Relaxed structures from a DFT study of an O vacancy near the interface of HfO2/SiO2 on Si(110)

They can include metastable forms and reference structures, such as a clean host or a free molecule. Learned potentials proposed many of the starting structures, and made any amorphous part.

A periodic cell (H4Hf34O129Si122), relaxed in r2SCAN:
289
Lattice="10.8885 0 0 0 11.549 0 -0.6497 0.8591 35.8661" pbc="T T T"
Si 2.389 5.876 0.17
Si 2.559 9.899 0.227
Si 6.765 3.992 0.325
Si 8.032 6.025 0.267
Si 1.177 7.944 0.27
Si 6.729 8.007 0.253
Si 7.92 10.074 0.343
Si 6.507 0.414 0.502
Si 8.111 2.087 0.537
Si 2.612 2.175 0.459
Si 1.106 3.963 0.543
Si 1.264 0.262 0.57
Si 3.93 5.993 2.076
Si 5.321 7.934 2.18
Si 3.9 9.824 2.21
Si 5.364 4.1 2.261
Si 9.342 6.009 2.269
Si 10.733 7.947 2.258
Si 9.334 9.883 2.276
Si 5.191 0.235 2.386
Si 10.769 0.205 2.446
Si 9.432 2.13 2.442
Si 3.945 2.213 2.374
Si 10.697 4.082 2.453
Si 2.599 6.016 4.115
Si 6.641 0.21 4.244
Si 6.666 4.103 4.225
Si 8.02 6.024 4.215
Si 1.195 7.921 4.197
Si 6.625 7.919 4.168
Si 2.579 9.822 4.194
Si 8.001 9.835 4.221
Si 1.254 0.213 4.303
Si 7.985 2.145 4.28
Si 2.553 2.186 4.268
Si 1.215 4.117 4.311
Si 5.294 4.091 6.14
Si 3.919 6.006 6.101
Si 5.288 7.918 6.107
Si 3.938 9.838 6.138
Si 5.285 0.223 6.16
Si 10.733 0.218 6.169
Si 3.94 2.163 6.163
Si 9.375 2.154 6.196
Si 10.732 4.094 6.23
Si 9.369 6.016 6.15
Si 10.752 7.922 6.151
Si 9.367 9.837 6.157
Si 1.233 0.217 8.048
Si 6.617 7.916 8.044
Si 6.637 0.227 8.086
Si 2.582 2.155 8.087
Si 8.01 2.153 8.127
Si 6.647 4.077 8.074
Si 2.586 5.99 8.079
Si 8 6.011 8.061
Si 1.234 7.929 8.075
Si 2.594 9.847 8.091
Si 7.985 9.834 8.084
Si 1.216 4.075 8.157
Si 9.418 6.022 9.936
Si -0.18 11.748 9.896
Si 9.41 2.142 10.042
Si 3.902 2.16 10.04
Si 5.319 4.051 10.022
Si 3.926 5.956 10.044
Si -0.13 7.945 9.99
Si 5.26 7.91 9.975
Si 9.354 9.841 10.005
Si 5.282 11.776 10.014
Si -0.158 4.095 10.092
Si 3.921 9.85 10.069
Si 6.859 4.042 11.835
Si 8.094 6.017 11.835
Si 6.706 7.904 11.812
Si 1.136 11.745 11.784
Si 2.374 2.188 11.867
Si 1.254 7.895 11.901
Si 6.675 11.793 11.906
Si 8.123 2.082 12.019
Si 2.548 5.962 11.996
Si 8.044 9.847 11.983
Si 2.547 9.864 12.03
Si 1.036 4.089 12.15
Si 3.827 2.356 13.623
Si 5.367 4.115 13.553
Si 5.157 0.459 13.67
Si 5.389 8.013 13.718
Si -0.105 11.737 13.745
Si 4.063 6.026 13.809
Si 9.292 6.007 13.842
Si -0.067 7.792 13.809
Si 4.116 9.938 13.847
Si 9.507 9.704 13.891
Si 9.242 1.915 14.154
Si 10.479 4.015 14.202
O 1.27 0.368 14.708
H 5.865 0.785 14.912
H 8.304 6.226 14.935
O 6.387 8.278 14.996
O 3.269 2.805 15.148
O 5.615 3.981 15.228
O 0.843 7.791 15.218
O 3.483 5.504 15.298
O 8.775 9.314 15.331
O 8.239 1.464 15.414
O 3.891 9.72 15.483
O 0.333 4.278 15.688
Si 4.082 4.063 15.857
Si 7.288 9.191 15.975
O 6.84 10.751 16.103
O 0.437 10.174 16.345
Si 1.258 11.564 16.277
Si 7.582 0.563 16.62
Si 0.899 8.645 16.58
O 0.459 1.148 17.047
Si 3.425 9.909 17.003
O 2.677 11.355 17.019
Si -0.026 4.557 17.231
O 2.374 8.684 17.25
O 4.006 3.972 17.447
O 9.539 5.489 17.392
O 7.188 8.465 17.401
O 6.459 1.379 17.485
O -0.133 8.11 17.679
O 8.733 11.661 17.674
O 10.439 3.23 18.046
O 1.196 5.274 18.049
O 4.471 9.886 18.242
Si 0.416 1.937 18.433
O 7.119 5.836 18.634
Si 8.712 5.761 18.733
O 1.88 2.323 19.038
Si 6.446 1.763 19.069
O 8.993 7.333 19.245
Hf 6.848 7.867 19.229
Si 10.458 8.069 19.24
O 7.305 3.092 19.298
Hf 3.591 3.766 19.351
Si 1.323 5.665 19.649
Hf 8.942 11.166 19.559
O -0.194 1.046 19.676
O 4.93 2.075 19.672
O 4.838 7.818 19.767
Si 4.221 9.343 19.777
O 7.588 9.619 19.912
O 7.108 0.567 19.98
O 2.889 5.659 19.995
O 0.646 7.109 19.958
O 10.285 9.478 20.021
O 9.047 4.961 20.097
O 2.688 9.484 20.238
O 5.054 4.686 20.449
O 0.608 4.51 20.509
Hf 7.055 4.495 20.671
O 5.111 10.047 20.94
Hf 1.562 1.499 21.068
O 6.718 6.572 21.062
O 2.939 3.007 21.173
O 8.905 11.329 21.603
O 3.137 11.997 21.551
Hf 4.579 6.437 21.654
Hf 4.613 2.137 21.84
Hf 6.827 10.624 21.797
Hf 10.234 4.942 21.983
O 0.663 11.178 21.997
O 6.418 3.099 22.071
Hf 2.473 10.053 22.136
O 9.697 7.181 22.17
Hf 9.977 9.387 22.215
O 7.95 8.988 22.404
O 8.167 4.996 22.538
O 3.251 7.852 22.492
O 5.672 0.595 22.569
O 9.592 2.979 22.657
O 1.047 2.05 22.907
Hf 7.772 7.02 22.896
O 0.887 5.571 23.018
O 0.924 8.847 23.016
O 5.753 7.53 23.056
Hf 10.087 0.923 23.219
O 4.308 5.173 23.177
Hf 7.74 3.194 23.669
O 3.804 10.256 23.662
O 3.823 2.388 23.753
Hf 1.662 7.161 23.795
O 9.569 10.475 23.83
O 8.237 1.171 24.085
O 6.413 10.271 24.085
Hf 4.698 8.574 24.346
Hf 5.052 11.928 24.502
Hf 1.901 2.112 24.793
O 6.034 2.357 24.809
Hf 4.705 4.105 24.826
O 8.459 6.963 24.828
O 0.154 0.929 25.003
O 3.221 7.439 25.11
O 1.884 4.028 25.285
Hf 8.187 10.711 25.332
O 3.219 12.103 25.407
O 0.509 6.912 25.541
O 8.318 3.626 25.616
O 5.859 6.9 25.807
Hf 7.324 5.524 26.001
O 10.018 9.728 26.138
O 6.194 11.734 26.244
Hf 9.684 7.785 26.308
O 3.849 5.24 26.444
O 4.693 9.303 26.351
Hf 7.187 2.117 26.534
O 8.742 0.663 26.591
Hf 1.722 5.424 26.72
O 7.546 9.379 26.737
O 6.111 4.116 26.805
O 1.468 1.837 26.913
O 4.234 2.374 27.024
Hf -0.137 11.833 27.044
Hf 4.396 7.242 27.156
O 8.6 6.287 27.389
O 1.722 10.694 27.412
Hf 3.137 0.7 27.451
O 0.119 4.609 27.641
O 2.414 7.381 27.693
Hf 5.947 10.046 27.685
O -0.246 7.56 28.106
Hf 4.493 3.973 28.186
O 2.517 4.272 28.311
Hf 1.188 8.951 28.341
O -0.446 1.581 28.508
O 6.768 2.053 28.478
O -0.493 10.35 28.605
O 4.983 5.936 28.694
O 5.401 8.41 28.675
O 4.515 11.385 28.747
Hf 0.966 2.908 28.751
Hf 9.802 5.727 28.986
O 2.546 1.593 29.299
O 7.974 11.401 29.264
O 8.275 4.633 29.664
Si 7.299 1.257 29.786
Si 9.333 10.618 29.785
O 0.226 4.345 30.139
O 4.622 3.135 30.198
O 1.729 8.98 30.175
O 8.723 9.24 30.298
Hf 5.335 7.08 30.37
Hf 4.158 1.003 30.468
O 8.369 2.179 30.557
O 9.723 6.849 30.628
O 6.088 0.868 30.775
O 10.128 11.426 30.915
Si 8.161 3.731 30.998
O 7.136 7.33 31.029
Si 8.639 7.895 31.183
O 4.043 8.288 31.195
O 4.723 5.486 31.426
O 0.382 2.266 31.547
Si 2.476 8.411 31.503
Si 5.128 3.956 31.562
Si 0.031 3.864 31.69
O 6.734 3.859 31.737
O 1.863 6.964 31.899
O 3.349 11.708 32.047
Si -0.283 0.858 32.08
O 9.358 4.072 32.062
O 1.057 4.607 32.694
O 8.902 8.348 32.72
O 2.196 9.412 32.738
O 4.412 3.112 32.767
O 0.861 11.665 32.932
O 9.292 1.186 32.953
Si 2.321 10.988 33.081
Si 1.277 6.161 33.163
O -0.192 6.662 33.578
Si 9.569 7.707 34.03
Si 4.373 3.09 34.399
Si 9.014 1.199 34.529
O 2.247 6.381 34.466
O 2.73 11.037 34.664
O 2.837 3.103 34.914
O 5.142 4.439 34.903
O 8.45 6.905 34.879
H 5.166 8.844 34.936
O -0.617 8.865 34.928
O 8.235 11.377 34.932
O 5.065 1.727 34.965
O 8.212 2.54 34.969
O -0.416 1.274 35.181
H -0.487 4.661 35.266

A periodic cell (H4Hf34O129Si122, charge +1, net moment 1 μB), relaxed in r2SCAN:
289
Lattice="10.8885 0 0 0 11.549 0 -0.6497 0.8591 35.8661" pbc="T T T"
Si 2.394 5.854 0.168
Si 8.011 6.009 0.242
Si 6.701 7.982 0.248
Si 2.534 9.876 0.248
Si 6.751 3.966 0.317
Si 1.182 7.914 0.31
Si 7.903 10.039 0.334
Si 6.496 0.376 0.517
Si 2.578 2.139 0.463
Si 8.092 2.058 0.515
Si 1.098 3.944 0.529
Si 1.22 0.235 0.553
Si 3.923 5.967 2.073
Si 9.327 5.983 2.246
Si 5.301 7.913 2.174
Si 3.885 9.807 2.214
Si 5.353 4.075 2.253
Si 10.718 7.918 2.27
Si 9.322 9.854 2.263
Si 5.178 0.212 2.394
Si 10.749 0.178 2.438
Si 9.422 2.108 2.416
Si 3.929 2.187 2.365
Si 10.685 4.061 2.436
Si 2.587 5.991 4.107
Si 6.635 0.19 4.239
Si 6.655 4.078 4.213
Si 8.005 6.001 4.193
Si 1.184 7.896 4.198
Si 6.612 7.896 4.154
Si 2.561 9.8 4.188
Si 7.988 9.811 4.207
Si 1.241 0.192 4.289
Si 7.977 2.125 4.258
Si 2.539 2.164 4.258
Si 1.201 4.095 4.296
Si 5.275 0.204 6.146
Si 5.282 4.069 6.126
Si 3.91 5.984 6.089
Si 9.357 5.994 6.129
Si 5.276 7.896 6.092
Si 10.739 7.899 6.143
Si 3.93 9.818 6.12
Si 9.357 9.816 6.139
Si 10.72 0.199 6.153
Si 3.93 2.142 6.15
Si 9.365 2.135 6.176
Si 10.72 4.074 6.214
Si 1.225 0.2 8.026
Si 7.987 5.99 8.039
Si 6.608 7.896 8.026
Si 6.63 0.21 8.067
Si 2.573 2.137 8.073
Si 7.998 2.137 8.104
Si 1.209 4.056 8.137
Si 6.636 4.058 8.056
Si 2.578 5.97 8.066
Si 1.227 7.908 8.058
Si 2.583 9.828 8.063
Si 7.973 9.815 8.062
Si 9.411 6.002 9.909
Si 10.696 11.736 9.868
Si 3.894 2.144 10.025
Si 9.403 2.13 10.015
Si 5.311 4.034 10.006
Si 3.917 5.937 10.034
Si -0.14 7.923 9.966
Si 5.249 7.891 9.954
Si 3.912 9.833 10.032
Si 9.35 9.822 9.976
Si 5.27 11.76 9.987
Si -0.163 4.078 10.07
Si 6.855 4.027 11.815
Si 8.093 6.001 11.81
Si 6.704 7.88 11.784
Si 1.122 11.743 11.754
Si 2.371 2.177 11.859
Si 1.244 7.875 11.873
Si 8.033 9.828 11.943
Si 6.671 11.777 11.868
Si 8.114 2.063 11.989
Si 2.547 5.947 11.994
Si 2.518 9.852 11.969
Si 1.031 4.077 12.129
Si 5.373 4.101 13.541
Si 5.153 0.44 13.622
Si 3.831 2.344 13.614
Si 5.38 8.008 13.679
Si 4.095 9.926 13.744
Si -0.123 11.716 13.71
Si 4.067 6.009 13.813
Si 9.29 6.005 13.819
Si -0.066 7.793 13.784
Si 9.495 9.696 13.84
Si 9.231 1.904 14.122
Si 10.454 3.997 14.159
O 1.248 11.843 14.686
H 5.858 0.695 14.882
H 8.3 6.226 14.913
O 6.355 8.342 14.966
O 3.286 2.781 15.153
O 5.637 3.956 15.218
O 0.863 7.823 15.183
O 3.506 5.481 15.314
O 8.761 9.356 15.293
O 8.242 1.482 15.414
O 3.85 9.71 15.378
O 0.279 4.228 15.67
Si 4.11 4.035 15.852
Si 7.28 9.233 15.93
O 6.841 10.786 16.151
Si 1.263 11.534 16.257
O 0.431 10.156 16.434
Si 7.61 0.593 16.632
Si 0.938 8.624 16.572
Si 3.453 9.912 16.905
O 0.516 1.159 17.021
O 2.704 11.352 16.961
Si -0.094 4.502 17.202
O 2.426 8.68 17.216
O 7.206 8.473 17.348
O 9.442 5.393 17.374
O 6.532 1.423 17.549
O 4.061 3.926 17.452
O -0.041 7.992 17.671
O 8.789 11.669 17.655
O 1.106 5.244 18.015
O 10.441 3.18 18.066
O 4.547 9.914 18.109
Si 0.491 1.93 18.411
Si 8.669 5.753 18.72
O 7.074 5.859 18.669
O 1.955 2.312 19.029
Si 6.519 1.795 19.131
O 8.995 7.33 19.178
Hf 6.863 7.931 19.164
Si 10.499 7.997 19.222
Hf 3.663 3.703 19.349
O 7.334 3.146 19.391
Hf 9.137 11.138 19.491
Si 1.28 5.552 19.616
O -0.092 1.015 19.657
O 4.779 7.885 19.663
Si 4.23 9.462 19.651
O 5.016 2.062 19.788
O 2.866 5.587 19.879
O 7.716 9.618 19.879
O 7.264 0.601 19.992
O 0.606 6.989 19.998
O 10.392 9.438 19.958
O 9.019 4.993 20.114
O 2.733 9.791 20.12
O 0.606 4.373 20.495
O 5.038 4.758 20.52
Hf 7.016 4.563 20.729
O 5.215 10.094 20.772
O 6.703 6.721 21.026
Hf 1.635 1.48 21.075
O 3.005 2.975 21.171
Hf 4.484 6.612 21.401
O 9.049 11.267 21.539
Hf 6.911 10.744 21.59
O 3.198 12.045 21.805
Hf 10.115 4.642 21.924
Hf 4.584 2.134 22.028
O 3.123 7.967 22.03
O 0.747 11.207 21.986
O 6.39 3.091 22.113
O 9.572 7.404 22.096
Hf 2.513 9.999 22.12
Hf 9.993 9.394 22.191
O 9.482 2.802 22.627
O 8.079 4.999 22.568
O 7.803 9.178 22.581
O 5.678 12.015 22.616
O 3.387 5.571 22.816
Hf 7.75 7.113 22.806
O 1.049 2.148 22.856
O 0.958 8.781 22.898
O 0.525 5.525 23.009
Hf 10.212 0.814 23.21
O 5.615 7.288 23.158
Hf 1.766 6.99 23.432
Hf 7.657 2.776 23.67
O 3.759 2.966 23.782
O 3.803 10.017 23.751
O 8.286 0.889 23.903
O 9.833 10.426 23.876
Hf 3.872 4.905 24.611
Hf 4.88 8.478 24.602
O 6.311 10.105 24.592
Hf 4.996 11.645 24.566
O 6.05 1.876 24.727
Hf 1.918 2.287 24.773
O 8.321 6.787 24.779
O 3.301 7.147 24.825
O 0.209 1.103 25.012
O 3.155 0.764 25.256
O 2.046 4.297 25.321
O 0.672 6.818 25.343
Hf 8.322 10.523 25.375
O 7.798 3.659 25.474
O 5.812 7.029 25.97
Hf 7.183 5.524 26.097
Hf 9.814 7.388 26.114
O 9.834 9.271 26.054
O 8.878 12.003 26.476
O 4.564 9.252 26.585
O 5.326 11.843 26.632
Hf 6.326 2.394 26.682
O 3.801 5.475 26.696
O 1.584 2.029 26.893
Hf 1.663 5.743 26.894
O 7.396 9.737 26.995
Hf -0.107 12.035 27.049
O 4.334 2.606 27.15
Hf 3.256 0.779 27.416
O 6.162 4.339 27.359
O 8.561 6.202 27.362
O 1.739 10.832 27.399
Hf 4.448 7.374 27.481
O 0.092 4.624 27.573
O 2.456 7.611 27.632
O -0.037 7.311 27.938
Hf 5.809 10.204 27.919
Hf 1.094 9.058 28.282
Hf 4.337 4.206 28.44
O -0.448 1.721 28.484
O 6.798 1.826 28.478
O 2.402 4.572 28.52
O 10.346 10.418 28.479
Hf 1.003 3.019 28.718
O 5.412 8.508 28.936
Hf 9.762 5.661 29.017
O 4.871 6.072 29.037
O 4.316 11.438 28.989
O 2.628 1.819 29.247
O 7.946 11.352 29.459
O 8.222 4.65 29.743
Si 9.377 10.636 29.773
Si 7.279 1.23 29.889
O 0.161 4.345 30.136
O 1.669 8.974 30.097
O 4.646 3.302 30.301
O 8.929 9.195 30.251
Hf 4.089 1.132 30.589
O 8.339 2.204 30.596
O 9.748 6.827 30.598
Hf 5.332 7.198 30.665
O 10.249 11.454 30.846
O 6.025 0.943 30.856
Si 8.145 3.743 31.079
O 7.195 7.431 31.132
Si 8.728 7.918 31.202
O 3.955 8.404 31.326
Si 2.362 8.464 31.495
O 0.377 2.281 31.562
Si 0.027 3.871 31.707
Si 5.155 4.029 31.718
O 4.782 5.576 31.714
O 6.754 3.882 31.872
O 1.792 6.996 31.871
Si -0.296 0.872 32.082
O 9.367 4.081 32.111
O 3.262 11.732 32.084
O 1.088 4.623 32.657
O 9.035 8.401 32.71
O 1.981 9.464 32.69
O 4.394 3.061 32.794
O 9.242 1.141 32.915
O 0.809 11.735 33.014
Si 2.24 11.003 33.116
Si 1.271 6.174 33.16
O -0.207 6.621 33.604
Si 9.585 7.705 34.05
Si 4.34 3.039 34.436
O 2.253 6.403 34.445
Si 8.964 1.164 34.503
O 2.706 10.978 34.673
O 8.4 6.927 34.824
O 8.152 2.506 34.923
O 2.797 3.059 34.91
O 5.112 4.396 34.907
H 5.143 8.823 34.925
O 8.193 11.338 34.899
O 5.029 1.676 34.986
O -0.61 8.84 34.967
O -0.479 1.263 35.179
H -0.494 4.637 35.251

A periodic cell (H4Hf34O129Si122, charge +1, net moment 1 μB), relaxed in r2SCAN:
289
Lattice="10.8885 0 0 0 11.549 0 -0.6497 0.8591 35.8661" pbc="T T T"
Si 2.393 5.882 0.175
Si 6.727 8.015 0.247
Si 2.55 9.908 0.239
Si 6.765 3.997 0.316
Si 8.029 6.034 0.254
Si 1.183 7.947 0.282
Si 7.927 10.078 0.332
Si 6.514 0.412 0.505
Si 8.109 2.095 0.54
Si 2.61 2.175 0.454
Si 1.11 3.968 0.538
Si 1.254 0.269 0.566
Si 3.935 5.996 2.075
Si 5.323 7.938 2.176
Si 3.905 9.828 2.209
Si 5.366 4.102 2.253
Si 9.343 6.01 2.257
Si 10.732 7.948 2.259
Si 9.336 9.884 2.268
Si 5.195 0.238 2.386
Si 10.763 0.211 2.441
Si 9.431 2.136 2.443
Si 3.947 2.214 2.366
Si 10.699 4.085 2.447
Si 2.602 6.015 4.112
Si 6.644 0.211 4.243
Si 6.668 4.103 4.219
Si 8.022 6.023 4.205
Si 1.198 7.92 4.194
Si 6.628 7.918 4.162
Si 2.579 9.822 4.189
Si 8.003 9.835 4.214
Si 1.256 0.214 4.295
Si 7.986 2.147 4.28
Si 2.555 2.186 4.262
Si 1.218 4.117 4.306
Si 5.296 4.088 6.135
Si 3.923 6.004 6.098
Si 9.373 6.012 6.142
Si 5.291 7.915 6.102
Si 10.755 7.918 6.147
Si 3.941 9.835 6.132
Si 9.37 9.834 6.15
Si 5.287 0.22 6.157
Si 10.736 0.215 6.162
Si 3.943 2.16 6.158
Si 9.379 2.152 6.193
Si 10.735 4.091 6.225
Si 1.237 0.211 8.041
Si 6.622 7.91 8.038
Si 6.642 0.222 8.082
Si 2.586 2.149 8.083
Si 8.013 2.147 8.122
Si 6.652 4.071 8.067
Si 2.59 5.984 8.075
Si 8.004 6.004 8.054
Si 1.238 7.923 8.069
Si 2.597 9.841 8.083
Si 7.989 9.829 8.076
Si 1.221 4.069 8.152
Si 9.423 6.013 9.93
Si -0.175 11.74 9.89
Si 9.416 2.134 10.036
Si 3.907 2.152 10.035
Si 5.324 4.042 10.017
Si 3.932 5.947 10.04
Si -0.126 7.935 9.983
Si 5.265 7.901 9.967
Si 9.361 9.832 9.996
Si 5.286 11.769 10.008
Si -0.153 4.086 10.088
Si 3.927 9.841 10.059
Si 6.865 4.03 11.83
Si 8.099 6.005 11.83
Si 6.713 7.891 11.804
Si 1.144 11.737 11.777
Si 2.384 2.177 11.868
Si 1.261 7.883 11.891
Si 6.678 11.782 11.901
Si 8.129 2.07 12.012
Si 2.555 5.95 11.992
Si 8.046 9.836 11.971
Si 2.55 9.853 12.016
Si 1.044 4.078 12.146
Si 3.837 2.341 13.628
Si 5.377 4.1 13.554
Si 5.163 0.44 13.668
Si 5.391 7.997 13.705
Si -0.094 11.715 13.738
Si 4.069 6.009 13.807
Si 9.3 5.993 13.837
Si -0.063 7.781 13.794
Si 4.115 9.919 13.829
Si 9.51 9.69 13.872
Si 9.255 1.9 14.142
Si 10.485 4 14.195
O 1.283 11.87 14.71
H 5.871 0.748 14.915
H 8.32 6.215 14.939
O 6.383 8.269 14.992
O 3.281 2.788 15.159
O 5.629 3.97 15.234
O 0.843 7.792 15.21
O 3.492 5.491 15.304
O 8.782 9.307 15.322
O 8.25 1.449 15.411
O 3.881 9.695 15.469
O 0.327 4.255 15.698
Si 4.095 4.051 15.852
Si 7.296 9.175 15.956
O 6.848 10.731 16.129
Si 1.271 11.538 16.279
O 0.43 10.162 16.39
Si 7.591 0.552 16.609
Si 0.898 8.628 16.577
O 0.491 1.146 17.038
Si 3.429 9.874 16.988
O 2.687 11.323 17.032
Si -0.028 4.528 17.237
O 2.373 8.655 17.251
O 9.539 5.461 17.418
O 7.203 8.434 17.386
O 6.474 1.364 17.492
O 4.024 3.96 17.452
O -0.129 8.069 17.676
O 8.747 11.665 17.675
O 10.44 3.206 18.069
O 1.194 5.233 18.069
O 4.484 9.828 18.229
Si 0.435 1.919 18.426
O 7.119 5.811 18.663
Si 8.716 5.744 18.754
O 1.895 2.314 19.049
Si 6.462 1.744 19.068
Hf 6.847 7.856 19.197
Si 10.466 8.041 19.234
O 7.315 3.074 19.313
Hf 3.592 3.742 19.336
O 8.99 7.32 19.256
Hf 8.988 11.145 19.532
O -0.159 1.012 19.672
O 4.943 2.045 19.68
Si 1.32 5.634 19.662
O 4.841 7.775 19.779
Si 4.215 9.297 19.759
O 7.598 9.614 19.886
O 7.126 0.549 19.992
O 2.889 5.614 20.005
O 0.644 7.081 19.967
O 10.297 9.455 20.015
O 9.043 4.96 20.135
O 2.686 9.467 20.225
O 0.603 4.497 20.55
O 5.053 4.657 20.467
Hf 7.051 4.482 20.673
O 5.108 10.018 20.919
Hf 1.581 1.47 21.06
O 6.719 6.564 21.081
O 2.95 2.974 21.188
O 8.942 11.317 21.583
O 3.149 11.959 21.551
Hf 4.578 6.394 21.668
Hf 6.836 10.63 21.71
Hf 4.624 2.098 21.822
Hf 10.223 4.93 22.007
O 0.677 11.139 22.006
O 6.429 3.063 22.058
Hf 2.497 10.01 22.129
O 9.702 7.19 22.169
Hf 9.997 9.381 22.211
O 3.189 7.743 22.366
O 7.936 9.012 22.388
O 5.687 0.555 22.578
O 9.584 2.939 22.631
O 8.129 4.985 22.606
O 1.038 2.011 22.905
Hf 7.775 7.054 22.853
O 0.938 8.832 23.034
O 0.851 5.532 23.081
O 5.735 7.473 23.115
Hf 10.099 0.874 23.195
O 4.34 5.089 23.23
Hf 7.763 3.108 23.622
O 3.787 2.273 23.746
Hf 1.723 7.143 23.748
O 3.828 10.19 23.671
O 9.564 10.458 23.831
O 8.23 1.146 24.055
O 6.401 10.238 24.188
Hf 4.822 8.592 24.468
Hf 5.021 11.899 24.5
Hf 1.893 2.041 24.787
O 5.997 2.416 24.787
O 8.437 6.941 24.811
Hf 4.455 4.006 24.904
O 0.13 0.913 25.01
O 3.257 7.472 25.078
O 2.225 3.999 25.246
Hf 8.182 10.712 25.354
O 3.182 12.065 25.424
O 8.242 3.697 25.526
O 0.567 6.874 25.534
O 5.893 7.024 25.881
Hf 7.313 5.581 26.039
O 9.987 9.675 26.12
Hf 9.75 7.734 26.254
O 6.129 11.813 26.266
Hf 7.119 2.152 26.538
O 3.91 5.329 26.507
O 4.67 9.355 26.453
O 8.713 0.714 26.583
Hf 1.802 5.48 26.727
O 6.133 4.142 26.848
O 7.505 9.48 26.798
O 1.452 1.889 26.895
O 4.187 2.475 26.945
Hf -0.161 11.899 27.071
Hf 4.418 7.306 27.245
O 8.602 6.293 27.373
Hf 3.136 0.752 27.468
O 1.697 10.767 27.454
O 0.172 4.654 27.6
O 2.407 7.399 27.686
Hf 5.942 10.115 27.782
O -0.247 7.575 28.084
Hf 4.526 4.01 28.232
O 2.546 4.322 28.324
Hf 1.153 8.999 28.339
O -0.46 1.659 28.501
O 6.688 2.082 28.484
O 10.343 10.389 28.584
Hf 0.974 2.971 28.747
O 4.998 5.969 28.757
O 5.416 8.456 28.751
O 4.494 11.463 28.778
Hf 9.822 5.757 28.995
O 7.908 11.431 29.248
O 2.551 1.668 29.285
O 8.284 4.665 29.638
Si 7.25 1.295 29.792
Si 9.277 10.647 29.772
O 0.229 4.397 30.124
O 4.615 3.191 30.216
O 1.707 8.99 30.158
O 8.668 9.266 30.278
Hf 4.132 1.069 30.517
O 8.339 2.217 30.527
Hf 5.327 7.108 30.451
O 9.709 6.898 30.6
O 6.061 0.907 30.803
O 10.072 11.468 30.888
Si 8.154 3.769 30.981
O 7.134 7.345 31.089
Si 8.631 7.935 31.195
O 4.015 8.329 31.214
O 0.359 2.293 31.494
O 4.697 5.519 31.491
Si 2.442 8.431 31.508
Si 5.123 3.992 31.597
Si 0.029 3.892 31.679
O 6.733 3.916 31.72
O 1.841 6.978 31.885
O 9.355 4.107 32.035
O 3.316 11.723 32.047
Si -0.316 0.892 32.056
O 1.061 4.62 32.677
O 8.941 8.401 32.711
O 2.136 9.436 32.725
O 4.421 3.091 32.764
O 9.274 1.236 32.938
O 0.831 11.696 32.891
Si 2.279 11.008 33.083
Si 1.268 6.176 33.163
O -0.209 6.665 33.555
Si 9.573 7.728 34.029
Si 4.374 3.08 34.408
Si 9.011 1.214 34.525
O 2.24 6.401 34.455
O 2.693 11.056 34.655
O 8.432 6.932 34.848
O 2.834 3.098 34.902
O 5.147 4.433 34.887
O -0.601 8.87 34.928
H 5.165 8.853 34.928
O 8.231 11.389 34.91
O 5.066 1.717 34.963
O 8.218 2.555 34.972
O -0.409 1.268 35.157
H -0.479 4.673 35.255
